Relaxed surfaces of Mg5La7TaHf3O24 (P1)

Miller indices refer to the conventional cell with roughly a = 8.0 Å, b = 8.0 Å, c = 7.9 Å, alpha = 90.0°, beta = 90.0°, gamma = 88.7°. A slab's termination, or an adsorbate's site, needn't be the most stable one. Unless it was free, the lattice is the bulk crystal's, which may come from another functional.

A (010) slab (6 Hf, 14 La, 10 Mg, 48 O and 2 Ta atoms), relaxed in r2SCAN with the first 39 atoms held:
80
Lattice="8.0037 0 0 -0.0124 8.0454 0 0 0 31.8063" pbc="T T F"
O 1.915 0.468 12.036
La 3.93 2.039 12.043
O 6.578 4.526 12.03
O 1.893 3.567 12.093
O 6.557 7.606 12.066
La 4.356 6.019 12.282
O 4.207 3.722 13.727
O 4.239 0.368 13.757
O 6.637 2.023 13.785
O 2.556 6.069 13.82
Hf 2.158 4.104 14.051
Mg 6.258 4.071 14.056
Mg 2.169 8.043 14.063
Hf 6.272 8.034 14.067
O 5.812 6.06 14.426
O 2.048 2.043 14.559
O 0.215 4.245 14.61
O 0.223 7.859 14.635
La 4.111 2.026 15.872
La 0.088 2.054 15.934
O 5.869 0.404 16.106
O 5.849 3.68 16.129
O 2.575 4.442 16.14
La 0.419 6.044 16.124
La 4.339 6.041 16.26
O 2.528 7.672 16.252
O 6.613 6.066 17.728
O 0.243 3.613 17.809
O 0.326 0.473 17.862
O 2.722 1.924 17.861
Mg 6.232 0.064 18.104
Hf 6.231 4.01 18.11
Ta 2.237 0 18.181
Mg 2.237 4.079 18.154
O 4.26 4.476 18.491
O 1.595 6.164 18.466
O 4.162 7.604 18.469
O 5.981 2.043 18.633
Mg 7.846 6.112 19.484
O 5.311 0.187 8.002
O 5.543 3.971 8.043
La 4.2 2.059 8.118
O 2.415 4.536 8.119
La 0.536 5.68 8.242
O 2.208 7.487 8.224
La 4.238 6.108 8.399
O 6.535 6.085 9.658
O 0.145 3.777 9.766
Mg 6.153 0.067 9.935
O 0.163 0.477 9.94
O 2.659 1.908 9.854
Hf 6.164 4.018 10.001
Ta 2 0.003 10.1
Mg 2.154 4.003 10.131
O 5.722 2.043 10.362
O 3.974 7.541 10.425
O 4.143 4.478 10.467
O 1.449 6.135 10.462
Mg 7.694 6.106 11.438
La 0.045 2.063 11.813
La 0.139 2.068 19.858
O 2.028 0.524 20.101
O 6.835 4.48 20.072
O 6.87 7.711 20.112
La 4.095 2.05 20.188
O 1.958 3.606 20.164
La 4.364 6.032 20.404
O 4.419 0.223 21.652
O 4.262 3.889 21.691
O 2.451 6.086 21.81
Mg 2.254 0.009 22.042
O 6.695 2.051 22.011
Hf 2.225 4.133 22.018
Mg 6.434 4.171 21.999
Hf 6.424 7.918 22.004
O 5.98 6.059 22.307
O 2.196 2.073 22.677
O 0.289 0.017 22.9
O 0.357 4.087 22.876
La 0.295 2.059 23.776

A (011) slab (6 Hf, 14 La, 10 Mg, 48 O and 2 Ta atoms), relaxed in r2SCAN with the first 32 atoms held:
80
Lattice="8.0037 0 0 0.14 11.3953 0 0 0 26.6242" pbc="T T F"
O 0.326 10.108 11.414
La 0.053 1.304 11.731
Hf 2.17 4.291 11.836
La 3.942 1.41 11.876
O 4.22 3.791 11.878
Mg 6.27 4.27 11.864
La 0.431 7.129 11.933
Mg 6.232 9.989 11.874
La 4.351 7.222 12.031
Ta 2.237 9.998 11.975
O 0.227 4.785 12.133
O 4.174 9.889 12.49
O 1.928 0.294 12.981
O 6.65 2.63 13.119
O 2.587 6.006 13.076
O 6.626 8.277 13.052
O 1.607 8.868 13.505
O 5.861 5.459 13.607
O 6.722 11.069 13.643
O 2.06 3.192 13.653
O 4.251 1.44 14.269
Mg 7.859 9.551 14.262
La 4.123 4.108 14.594
La 0.1 4.171 14.618
Mg 2.194 1.394 14.747
O 4.272 7.692 14.716
Hf 6.297 1.39 14.757
O 0.255 6.599 14.842
Hf 6.243 7.092 14.775
Mg 2.249 7.173 14.757
La 4.521 10.099 14.918
O 0.247 1.668 15.282
O 6.07 10.925 8.068
O 6.39 5.094 8.202
O 2.115 9.087 8.15
O 1.781 3.575 8.302
O 4.247 7.102 8.704
Mg 7.938 4.036 8.842
La 3.886 4.323 8.886
La 4.155 9.738 8.925
O 4.15 1.918 8.988
La 0.177 9.881 8.973
O 0.18 0.893 9.092
Hf 6.084 1.248 9.099
Mg 2.02 1.745 9.085
Mg 2.23 7.303 9.15
Hf 6.226 6.819 9.16
O 0.201 7.323 9.381
O 6.755 2.981 10.083
O 5.93 8.766 10.168
O 2.478 5.581 10.288
O 2.743 11.098 10.382
O 5.848 0.337 10.819
O 1.943 2.494 10.916
O 6.004 6.001 10.888
O 2.495 8.335 10.92
O 6.71 8.876 15.743
O 5.932 3.179 15.787
O 2.592 11.127 15.796
O 2.677 5.508 15.925
O 5.849 0.28 16.452
O 6.016 6.023 16.546
O 2.499 2.75 16.589
O 2.091 8.264 16.718
O 0.36 4.376 17.357
Mg 6.222 4.149 17.509
Ta 2.353 4.557 17.482
La 0.159 7.139 17.517
O 4.321 9.668 17.5
Mg 6.426 9.852 17.497
Hf 2.297 10.217 17.466
La 0.251 1.466 17.663
La 4.323 7.304 17.705
La 4.343 1.637 17.764
O 0.309 10.419 17.801
O 4.18 4.228 18.025
O 2.434 0.526 18.547
O 6.405 2.397 18.513
O 6.372 8.042 18.483
O 2.191 6.089 18.591

A (01-1) slab (6 Hf, 14 La, 10 Mg, 48 O and 2 Ta atoms), relaxed in r2SCAN with the first 32 atoms held:
80
Lattice="8.0037 0 0 0.1647 11.3705 0 0 0 26.6144" pbc="T T F"
O 3.968 1.379 11.348
O 8.099 7.63 11.675
La 4.211 10.064 11.816
Mg 1.945 1.42 11.867
Hf 5.938 1.438 11.947
La 3.79 4.224 11.929
O 4.099 6.617 11.902
Mg 2.041 7.095 11.948
La 0.291 9.966 11.909
La 7.905 4.079 12.035
Hf 6.144 7.105 11.952
O 7.954 1.505 12.441
O 5.688 3.197 12.971
O 1.775 5.328 13.046
O 2.447 11.108 13.033
O 5.684 8.752 13.097
O 2.428 8.316 13.518
O 5.557 0.268 13.58
O 2.429 2.735 13.601
O 6.429 5.989 13.668
O 8.091 10.164 14.252
O 8.037 3.759 14.627
La 4.228 7.263 14.639
Mg 5.94 4.219 14.746
Ta 1.944 4.32 14.737
Hf 2.03 9.867 14.747
O 3.882 4.835 14.846
Mg 6.13 9.894 14.767
La 3.818 1.254 14.932
La 7.799 1.278 14.869
Mg 7.566 6.607 15.186
O 4.08 9.908 15.246
O 2.407 8.241 8.076
O 5.953 6.155 8.209
O 6.298 0.48 8.29
O 1.849 2.065 8.371
O 0.11 4.478 8.674
La 4.369 1.416 8.907
O 0.148 9.389 9.036
Mg 7.964 1.276 9.109
Hf 1.928 3.876 9.116
Mg 6.166 4.335 9.142
La 7.946 6.897 9.081
O 4.05 4.033 9.234
La 4.09 6.869 9.173
Ta 2.078 9.733 9.166
Mg 6.28 10.091 9.204
O 3.904 10.473 9.156
O 2.01 5.871 10.081
O 1.246 0.027 10.218
O 6.497 2.512 10.201
O 5.711 8.285 10.226
O 6.394 5.403 10.842
O 2.382 8.818 10.76
O 1.777 3.19 10.956
O 6.327 10.973 10.999
O 1.322 5.885 15.802
O 6.443 8.171 15.837
O 1.75 0.301 15.851
O 5.671 2.582 15.882
O 2.226 3.194 16.393
O 6.335 5.492 16.52
O 6.535 11.264 16.545
O 1.844 8.83 16.561
O 4.028 7.034 17.264
Mg 1.896 6.965 17.434
La 4.005 4.503 17.479
O 3.962 1.113 17.598
Mg 1.887 1.274 17.6
Hf 5.932 1.708 17.606
Hf 6.077 7.364 17.583
O 7.99 1.899 17.664
La 0.14 4.344 17.708
La 3.839 10.029 17.653
La 8.103 9.9 17.779
O 7.995 7.226 18.098
O 2.09 5.189 18.455
O 5.814 9.088 18.537
O 5.797 3.437 18.579
O 1.911 10.887 18.617

A (101) slab (6 Hf, 14 La, 10 Mg, 48 O and 2 Ta atoms), relaxed in r2SCAN with the first 32 atoms held:
80
Lattice="8.0539 0 0 -0.1687 11.3385 0 0 0 26.6119" pbc="T T F"
O -0.031 4.138 11.334
Mg 7.371 7.403 11.476
La 3.849 1.542 11.748
La 0.017 1.604 11.657
Mg 1.998 4.314 11.83
Ta 6.117 4.335 11.819
O -0.109 9.312 11.782
Hf 5.961 10.013 11.827
O 3.973 10.486 11.813
Mg 1.908 9.89 11.852
La 4.022 6.996 11.972
O 4.193 4.357 12.32
O 6.386 6.117 12.695
O 6.644 0.254 13.03
O 1.733 2.597 13.032
O 2.5 8.394 13.114
O 6.44 3.287 13.501
O 1.759 5.438 13.498
O 5.698 8.869 13.541
O 1.64 11.072 13.568
O 4.112 1.458 14.136
Mg 6.116 1.473 14.609
O 4.075 6.614 14.631
Hf 1.977 7.116 14.598
Mg 6.082 7.139 14.623
La 7.802 10.022 14.559
La 3.817 10.057 14.552
Hf 2.081 1.43 14.747
La 0.255 4.183 14.829
La 4.232 4.239 14.754
O 0.014 7.655 14.811
O 0.084 1.503 15.274
O 5.86 3.387 8.023
O 1.713 5.184 8.029
O 1.703 10.824 7.988
O 6.023 9.046 8.096
O 3.94 6.922 8.562
La 3.986 4.336 8.841
La 7.819 4.255 8.879
O 4.095 1.01 8.958
Hf 2.038 1.174 8.978
Mg 6.03 1.615 9.043
O 0.096 1.87 9.014
Mg 5.856 7.265 9.015
La 4.089 9.889 8.954
Hf 1.998 6.877 9.13
La -0.076 9.722 9.097
O -0.107 7.136 9.434
O 2.239 8.75 9.977
O 5.784 5.374 10.117
O 6.301 11.152 10.111
O 2.5 2.953 10.157
O 1.762 0.261 10.683
O 2.436 5.842 10.678
O 5.604 8.266 10.732
O 5.826 2.63 10.813
O 2.384 3.168 15.741
O 6.416 5.442 15.695
O 5.775 11.073 15.674
O 2.513 8.695 15.858
O 2.608 0.17 16.28
O 5.728 2.709 16.382
O 1.688 5.936 16.352
O 5.808 8.436 16.51
Mg 7.527 1.911 17.146
O -0.08 9.845 17.182
O -0.022 3.817 17.397
Hf 6.118 4.621 17.444
O 4.094 4.801 17.364
La 0.058 7.384 17.415
Mg 2.077 9.856 17.439
Ta 6.014 10.285 17.355
Mg 2.079 4.125 17.493
La 3.889 7.254 17.504
La 3.991 1.518 17.747
O 4.219 10.108 17.97
O 6.532 0.599 18.216
O 1.997 8.096 18.428
O 6.303 6.277 18.451
O 2.535 2.607 18.633

A (10-1) slab (6 Hf, 14 La, 10 Mg, 48 O and 2 Ta atoms), relaxed in r2SCAN with the first 32 atoms held:
80
Lattice="8.0539 0 0 -0.1341 11.3564 0 0 0 26.724" pbc="T T F"
O 3.941 1.412 11.447
La 3.888 4.069 11.843
Hf 1.843 1.443 11.949
Hf 1.795 6.971 11.931
Mg 5.947 1.417 11.972
O 7.852 6.444 12.001
Mg 5.83 7.109 11.975
O 3.826 7.583 11.962
La 3.563 9.97 12.059
La 7.785 10.061 12.122
Mg 7.237 4.563 12.253
O 7.934 1.226 12.486
O 5.457 5.38 13.132
O 1.447 8.68 13.108
O 5.525 10.901 13.145
O 2.366 2.92 13.235
O 2.345 0.066 13.489
O 5.563 2.49 13.708
O 2.141 5.902 13.655
O 6.155 8.208 13.795
O 7.811 4.247 14.159
Mg 1.774 4.173 14.738
La -0.03 6.875 14.683
La 3.946 6.949 14.74
O 7.737 10.37 14.657
Mg 1.713 9.873 14.831
La 3.683 1.473 14.89
La 7.668 1.466 14.855
Hf 5.827 4.197 14.86
O 3.907 9.383 14.871
Ta 5.832 9.884 14.852
O 3.839 4.21 15.334
O 2.132 0.388 8.125
O 1.929 6.139 8.177
O 5.798 7.927 8.194
O 6.125 2.346 8.3
O 7.851 9.966 8.68
La 0.111 1.058 8.935
O 7.809 4.534 8.861
La 7.884 6.97 9.019
La 3.925 1.261 9.106
O 4.06 3.814 9.202
Mg 1.838 4.358 9.189
La 3.703 7.039 9.163
Hf 5.921 9.644 9.23
Mg 1.793 9.969 9.167
Ta 6.046 3.952 9.324
O 3.852 9.813 9.407
O 5.676 5.775 10.102
O 6.233 0.172 10.178
O 1.658 2.507 10.157
O 1.585 8.148 10.18
O 2.359 5.413 10.774
O 1.522 11.044 10.841
O 6.315 8.68 10.859
O 6.318 3.248 11.045
O 5.597 0.218 15.797
O 6.042 6.006 15.822
O 1.53 8.138 15.761
O 1.526 2.495 15.878
O 2.296 11.24 16.341
O 6.386 2.993 16.433
O 1.51 5.476 16.595
O 6.129 8.946 16.58
O 7.922 0.76 17.472
Hf 1.736 1.486 17.548
Mg 5.857 1.203 17.561
O 3.852 1.841 17.574
Mg 5.781 6.949 17.62
O 3.672 7.371 17.573
Hf 1.552 7.509 17.598
La 3.871 9.941 17.57
La 3.595 4.275 17.737
La 7.709 4.488 17.872
Mg 7.403 10.157 17.897
O 7.761 6.851 18.067
O 1.244 9.32 18.303
O 5.519 5.105 18.49
O 1.53 3.173 18.631
O 5.585 10.825 18.567

A (110) slab (6 Hf, 14 La, 10 Mg, 48 O and 2 Ta atoms), relaxed in r2SCAN with the first 32 atoms held:
80
Lattice="8.0454 0 0 0.0296 11.2466 0 0 0 27.4507" pbc="T T F"
Mg 1.98 5.739 11.515
La 6.043 0.054 12.045
La 6.01 5.669 12.065
O 1.931 7.691 12.058
O 2.012 2.281 12.258
Hf 0.039 2.861 12.339
Mg 4.002 2.856 12.316
Ta 0.051 8.337 12.313
Mg 4.016 8.361 12.298
O 6.05 3.312 12.396
O 6.173 8.907 12.438
La 2.058 11.187 12.483
O 4.392 1.086 13.47
O 7.668 1.113 13.465
O 7.61 6.853 13.524
O 4.51 6.8 13.551
O 0.495 9.483 13.9
O 3.623 9.532 13.983
O 0.216 3.819 14.134
O 3.831 3.828 14.107
La 6.021 2.789 14.938
La 6.043 8.257 14.973
O 2.006 0.477 15.136
Mg 0.035 5.588 15.128
Hf 3.974 5.584 15.107
Hf 4.092 11.181 15.127
Mg 8.038 11.182 15.12
O 2.01 6.029 15.234
La 2.031 2.888 15.312
O 6.059 10.629 15.311
O 6.035 5.141 15.381
La 2.063 8.387 15.449
O 4.756 1.161 7.873
O 4.006 9.305 8.377
O 3.688 3.792 8.489
O 0.15 9.247 8.54
La 5.791 2.624 9.077
La 6.129 8.549 9.225
Hf 4.058 11.142 9.177
O 2.007 0.331 9.262
O 6.091 5.209 9.254
Hf 3.974 5.499 9.424
O 1.979 6.117 9.355
Mg 0.091 11.059 9.509
Mg 8.032 5.668 9.608
La 2.065 8.597 9.56
O 6.097 10.809 9.719
La 2.133 2.605 9.772
O 7.797 1.735 10.409
O 4.245 1.666 10.549
O 4.476 7.183 10.52
O 7.606 7.219 10.707
O 0.495 4.478 11.078
O 3.606 4.583 11.126
O 3.643 10.05 11.078
O 0.426 9.951 11.189
O 4.32 7.345 16.205
O 4.579 1.53 16.316
O 7.668 1.601 16.275
O 7.746 7.309 16.273
O 0.371 10.057 16.833
O 0.475 4.207 16.869
O 3.718 4.418 16.879
O 3.517 10.188 16.902
Mg 1.765 0.137 17.329
O 2.155 2.092 17.645
La 6.289 0.061 17.683
Mg 4.082 2.722 17.739
O 1.976 8.01 17.905
La 5.946 5.512 18.006
Mg 4.058 8.308 17.966
Hf 7.983 8.281 17.964
O 6.06 8.98 18.105
Ta 0.155 2.707 18.173
O 6.153 3.007 18.238
La 1.995 5.604 18.388
O 0.063 0.875 18.803
O 4.173 6.455 18.903
O 7.821 6.597 18.954
O 0.821 3.77 19.495

A (1-10) slab (6 Hf, 14 La, 10 Mg, 48 O and 2 Ta atoms), relaxed in r2SCAN with the first 32 atoms held:
80
Lattice="8.0454 0 0 0.005 11.4614 0 0 0 26.5421" pbc="T T F"
O 6.034 2.711 11.263
O 6.028 8.372 11.399
Hf 4.067 2.899 11.813
Mg 8.013 2.906 11.814
La 2.034 5.543 11.802
Mg 0.028 8.628 11.843
Hf 3.967 8.649 11.84
La 5.997 0.231 11.906
La 6.048 5.981 11.913
Mg 1.967 0.781 11.972
O 2.002 8.526 12.286
O 2.011 2.893 12.356
O 4.397 4.563 12.954
O 7.673 4.568 12.981
O 4.503 10.214 13.046
O 7.603 10.241 13.099
O 4.467 1.676 13.443
O 7.607 1.583 13.46
O 4.353 7.418 13.51
O 7.706 7.378 13.507
O 1.919 0.25 13.928
O 2.017 5.783 14.142
La 6.035 8.801 14.512
Ta 0.039 0 14.575
Mg 4.004 0.014 14.599
La 2.056 8.325 14.645
La 6.026 3.105 14.667
Hf 0.044 5.705 14.723
Mg 4.007 5.728 14.717
La 2.036 2.732 14.768
O 6.166 11.339 15.146
O 6.055 5.651 15.174
O 0.004 1.861 8.15
O 7.954 7.462 8.074
O 4.116 7.688 8.131
O 4.072 1.958 8.153
O 1.858 5.44 8.425
O 2.007 11.056 8.479
La 2.093 2.945 8.762
La 2.142 8.697 8.81
La 6.02 2.803 8.888
O 6.189 5.414 9.032
Mg 3.995 5.906 9.039
La 5.963 8.763 9.045
Ta 0.064 5.859 9.053
Hf 0.156 0.087 9.181
Mg 3.887 0.162 9.165
O 6.097 11.444 9.285
O 0.118 9.631 9.936
O 0.344 4.107 10.129
O 3.712 4.103 10.138
O 3.93 9.729 10.072
O 0.269 6.786 10.666
O 3.749 6.827 10.777
O 0.407 1.034 10.853
O 3.557 1.126 10.852
O 0.449 9.861 15.624
O 0.211 3.9 15.652
O 3.831 3.971 15.703
O 3.727 9.733 15.691
O 0.435 1.185 16.079
O 0.37 7.119 16.167
O 3.712 1.277 16.273
O 3.489 6.988 16.397
O 6.032 2.724 17.346
O 5.986 8.463 17.256
Hf 3.908 8.816 17.406
Mg 0.055 8.974 17.379
La 6.023 0.241 17.491
Hf 3.984 3.206 17.496
Mg 1.731 6.536 17.531
Mg 0.282 3.442 17.58
La 6.179 6 17.583
La 1.966 0.193 17.693
O 2.077 2.625 17.994
O 1.968 8.541 17.969
O 0.216 5.303 18.191
O 4.093 10.605 18.341
O 7.918 10.784 18.255
O 4.367 4.87 18.409

A (11-1) slab (9 Hf, 21 La, 15 Mg, 72 O and 3 Ta atoms), relaxed in r2SCAN with the first 44 atoms held:
120
Lattice="11.2466 0 0 5.6086 9.8757 0 0 0 29.6771" pbc="T T F"
Mg 5.587 1.661 12.546
Mg 11.24 1.713 12.52
Mg 8.33 6.609 12.474
Mg 14.071 6.619 12.489
O 12.394 7.593 13.224
O 6.657 7.67 13.172
O 7.355 2.086 13.464
La 8.391 9.705 13.457
O 4.323 2.978 13.578
O 13.519 4.782 13.625
O 7.868 4.895 13.597
La 13.891 9.798 13.559
O 10.749 9.868 13.605
O 10.693 0.04 13.692
O 10.063 2.952 13.668
O 1.691 2.007 13.807
La 5.511 5.125 13.84
La 11.127 5.098 13.884
O 15.215 7.208 14.118
O 9.526 7.31 14.059
Ta 2.838 3.288 14.844
Hf 8.314 3.271 14.824
Hf 11.189 8.341 14.849
Hf 5.592 8.245 14.893
O 12.946 9.034 15.583
O 7.242 9.288 15.555
O 11.626 6.502 15.822
La 11.23 1.56 15.866
O 3.944 4.597 15.865
O 6.139 6.536 15.885
O 8.888 1.709 16.036
O 6.681 3.619 16.042
O 12.491 3.643 15.979
O 9.52 4.555 15.973
O 3.478 1.902 16.144
La 8.511 6.74 16.155
La 13.979 6.766 16.179
O 9.971 8.81 16.426
O 15.686 8.941 16.432
Mg 5.431 2.174 16.617
Mg 8.309 0.056 17.143
Mg 2.803 0.066 17.157
Mg 5.581 5.036 17.189
Mg 11.175 4.984 17.215
Mg 8.133 3.189 8.388
O 6.9 4.591 8.472
O 12.34 4.258 8.702
Mg 5.467 8.34 8.681
O 10.058 0.011 8.814
La 13.816 6.045 8.763
O 7.336 8.503 8.8
O 7.642 1.457 8.907
La 8.436 6.464 9.036
O 4.837 6.624 9
O 2.397 1.608 9.153
La 5.229 1.776 9.3
La 11.447 1.927 9.29
O 10.673 6.614 9.259
O 13.258 8.362 9.3
O 10.18 9.535 9.263
O 9.606 3.853 9.372
O 4.003 3.997 9.404
Ta 8.482 0.01 10.055
Hf 5.584 5.066 10.106
Hf 8.349 9.749 10.089
Hf 11.204 4.934 10.223
O 7.337 5.771 10.919
O 12.915 5.888 10.913
La 11.3 8.178 11.03
O 6.058 3.201 11.09
O 9.591 1.361 11.165
O 1.066 0.279 11.344
O 6.931 0.363 11.276
O 11.772 3.211 11.303
O 3.899 1.23 11.407
La 2.899 3.412 11.437
O 8.906 8.229 11.391
O 14.794 8.585 11.514
La 8.406 3.412 11.581
O 4.423 5.486 11.782
O 10.013 5.476 11.834
Mg 5.441 8.759 12.004
O 6.612 1.061 17.894
O 1.192 1.226 17.935
La 2.618 3.233 18.129
La 8.322 3.173 18.17
O 13.494 8.083 18.218
O 10.025 6.378 18.294
La 11.204 8.48 18.294
O 5.036 3.327 18.419
O 12.819 5.335 18.389
O 7.314 5.386 18.397
O 7.888 8.25 18.385
O 4.419 6.155 18.493
O 10.69 3.569 18.572
O 3.973 0.668 18.73
La 5.414 8.403 18.652
O 9.488 0.86 18.752
Ta 8.422 6.643 19.622
Hf 5.57 1.625 19.682
Hf 11.125 1.872 19.671
Hf 13.963 6.584 19.716
Mg 11.036 5.201 19.806
O 7.096 2.792 20.205
La 5.757 4.88 20.329
O 0.42 0.006 20.363
O 1.63 2.653 20.36
La 2.619 0.147 20.495
O 9.199 5.243 20.547
O 14.945 8.101 20.547
O 6.78 6.903 20.555
O 9.468 8.034 20.648
O 11.832 9.749 20.612
O 12.14 6.618 20.689
La 8.632 0.359 20.899
O 3.511 5.087 20.922
O 4.27 2.064 21.201
O 9.965 2.073 21.214
Mg 11.212 8.088 21.343
Mg 2.952 3.392 21.44

A (001) slab (12 Hf, 28 La, 20 Mg, 96 O and 4 Ta atoms), relaxed in r2SCAN with the first 66 atoms held:
160
Lattice="8.0037 0 0 0.3047 16.105 0 0 0 31.8619" pbc="T T F"
O 2.582 5.762 12.059
O 2.734 13.815 12.059
O 0.186 5.761 13.509
O 1.928 7.987 13.502
O 0.338 13.813 13.509
O 2.08 16.04 13.502
O 4.099 1.655 13.605
O 5.729 4.004 13.574
O 4.251 9.708 13.605
O 5.882 12.057 13.574
Mg 6.092 6.001 13.918
Mg 6.245 14.054 13.918
Mg 2.041 1.96 13.976
Hf 6.144 1.965 13.986
Ta 2.097 6.079 13.983
Mg 2.194 10.013 13.976
Hf 6.297 10.017 13.986
Ta 2.249 14.131 13.983
O 0.095 2.532 14.161
O 0.247 10.585 14.161
O 2.4 4.148 14.352
O 4.034 6.365 14.425
O 6.582 8.015 14.409
O 2.552 12.201 14.352
O 4.186 14.418 14.425
O 6.734 16.067 14.409
O 2.428 1.713 15.949
O 1.467 6.359 15.865
Mg 7.719 7.378 15.919
O 2.58 9.766 15.949
O 1.619 14.412 15.865
Mg 7.871 15.43 15.919
La 4.228 0.175 15.997
O 5.684 2.319 15.96
La 0.291 4.018 15.98
La 4.211 4.153 15.983
O 6.486 5.621 15.961
La 4.381 8.228 15.997
O 5.837 10.372 15.96
La 0.443 12.07 15.98
La 4.363 12.205 15.983
O 6.638 13.673 15.961
O 6.602 7.973 17.488
O 6.755 16.025 17.488
O 2.447 4.029 17.582
O 4.132 6.381 17.553
O 2.599 12.082 17.582
O 4.285 14.434 17.553
O 0.087 2.499 17.776
O 0.239 10.552 17.776
Hf 2.03 1.939 17.915
Mg 6.13 1.944 17.949
Mg 2.109 6.043 17.949
Hf 2.182 9.992 17.915
Mg 6.282 9.997 17.949
Mg 2.262 14.095 17.949
Hf 6.103 5.998 18.018
Hf 6.256 14.051 18.018
O 4.08 1.615 18.297
O 5.721 4.017 18.344
O 4.232 9.668 18.297
O 5.874 12.069 18.344
O 0.115 5.696 18.414
O 1.917 8.033 18.448
O 0.268 13.749 18.414
O 2.07 16.086 18.448
O 2.636 1.932 7.878
O 5.593 2.266 7.906
O 6.209 5.371 7.975
O 1.29 6.3 8.01
La 4.364 0.388 8.119
La 0.225 4.391 8.077
La 4.251 4.028 8.159
Mg 0.465 7.96 8.751
O 0.404 9.971 9.052
O 4.299 14.453 9.443
O 6.55 16.018 9.537
O 0.068 2.552 9.689
O 2.45 4.025 9.678
O 4.079 6.297 9.744
O 6.722 7.989 9.675
Hf 1.972 1.976 9.805
Mg 6.166 1.986 9.902
Mg 2.132 6.028 9.927
Hf 6.015 6.114 9.893
Mg 6.322 9.953 9.934
Hf 2.195 10.145 9.922
O 2.46 12.077 9.913
Mg 2.312 14.022 10.046
Hf 6.213 14.065 10.042
O 4.069 1.666 10.237
O 5.698 4.004 10.347
O 8.072 5.618 10.344
O 1.833 8.023 10.319
O 4.226 9.801 10.253
O 6.149 12.024 10.34
O 2.127 16.083 10.309
O 8.25 13.932 10.432
La 3.918 7.948 11.805
La 8.259 15.915 11.825
La 3.787 0.001 11.901
O 1.88 2.372 11.907
La 3.957 3.804 11.911
La 7.914 3.849 11.892
La 8.024 7.802 11.949
O 1.932 10.361 11.897
La 4.191 11.798 11.851
La 8.138 11.982 11.895
O 5.918 14.491 11.933
O 6.492 1.664 11.956
O 5.85 6.541 11.969
O 6.72 9.797 11.952
O 1.873 2.392 19.936
La 8.141 7.848 19.868
O 2.024 10.473 19.95
La 4.086 11.909 19.939
O 6.388 1.631 20.023
La 3.994 3.725 20.026
La 7.939 3.759 20.018
O 5.923 6.54 19.98
La 4.07 8.06 19.989
O 6.554 9.573 20.007
La 8.084 11.909 19.969
O 5.955 14.558 19.983
La 8.257 15.849 19.961
La 4.095 16.069 19.992
O 2.644 13.84 20.069
O 2.862 5.906 20.273
O 5.975 11.943 21.549
O 4.054 1.776 21.612
O 5.861 4.027 21.592
O 8.257 13.906 21.573
O 2.113 16.024 21.645
O 0.197 6.012 21.684
Mg 6.225 5.973 21.85
O 2.291 8.013 21.77
O 4.172 10.015 21.766
Mg 1.996 2.024 21.909
Mg 2.157 10.104 21.918
Mg 6.143 14.009 21.908
Hf 6.114 1.889 21.969
Hf 6.221 9.836 22.042
O 8.045 2.314 22.102
O 2.295 4.066 22.06
Ta 2.062 5.908 22.057
Ta 2.277 14.109 22.055
O 0.199 10.277 22.164
O 2.317 12.132 22.193
O 5.698 7.837 22.417
O 4.171 14.089 22.365
O 6.692 16.062 22.487
Mg 7.841 14.944 23.552
O 2.879 6.294 23.708
La 4.426 12.043 23.686
La 3.779 8.387 23.793
La 0.362 11.833 23.863
O 6.678 13.393 23.92
O 1.567 14.096 23.896
O 5.976 10.41 23.998
O 2.643 10.322 24.154
